Relaxed crystal structures

ScMgGe (I4/mmm), relaxed in r2SCAN:
{"group": "I4/mmm", "cell": {"a": 4.012, "c": 14.624}, "sites": [["Mg", "4c", 0, 0.5, 0], ["Sc", "4e", 0, 0, 0.3285], ["Ge", "4e", 0, 0, 0.1398]]}

MgZrGe (I4/mmm), relaxed in PBE:
{"group": "I4/mmm", "cell": {"a": 3.96, "c": 14.733}, "sites": [["Mg", "4c", 0, 0.5, 0], ["Zr", "4e", 0, 0, 0.3244], ["Ge", "4e", 0, 0, 0.1379]]}

MgZrGe (P4/nmm), relaxed in r2SCAN:
{"group": "P4/nmm", "origin": 2, "cell": {"a": 3.92, "c": 7.464}, "sites": [["Mg", "2a", 0.75, 0.25, 0], ["Zr", "2c", 0.25, 0.25, 0.6427], ["Ge", "2c", 0.25, 0.25, 0.2734]]}

ScMgGe (P-62m), relaxed in r2SCAN:
{"group": "P-62m", "cell": {"a": 7.102, "c": 4.042}, "sites": [["Sc", "3g", 0.5965, 0, 0.5], ["Mg", "3f", 0.2549, 0, 0], ["Ge", "2c", "1/3", "2/3", 0], ["Ge", "1b", 0, 0, 0.5]]}

ScMgGe (P4/nmm), relaxed in r2SCAN:
{"group": "P4/nmm", "origin": 2, "cell": {"a": 4.037, "c": 7.272}, "sites": [["Mg", "2a", 0.75, 0.25, 0], ["Sc", "2c", 0.25, 0.25, 0.6445], ["Ge", "2c", 0.25, 0.25, 0.2646]]}
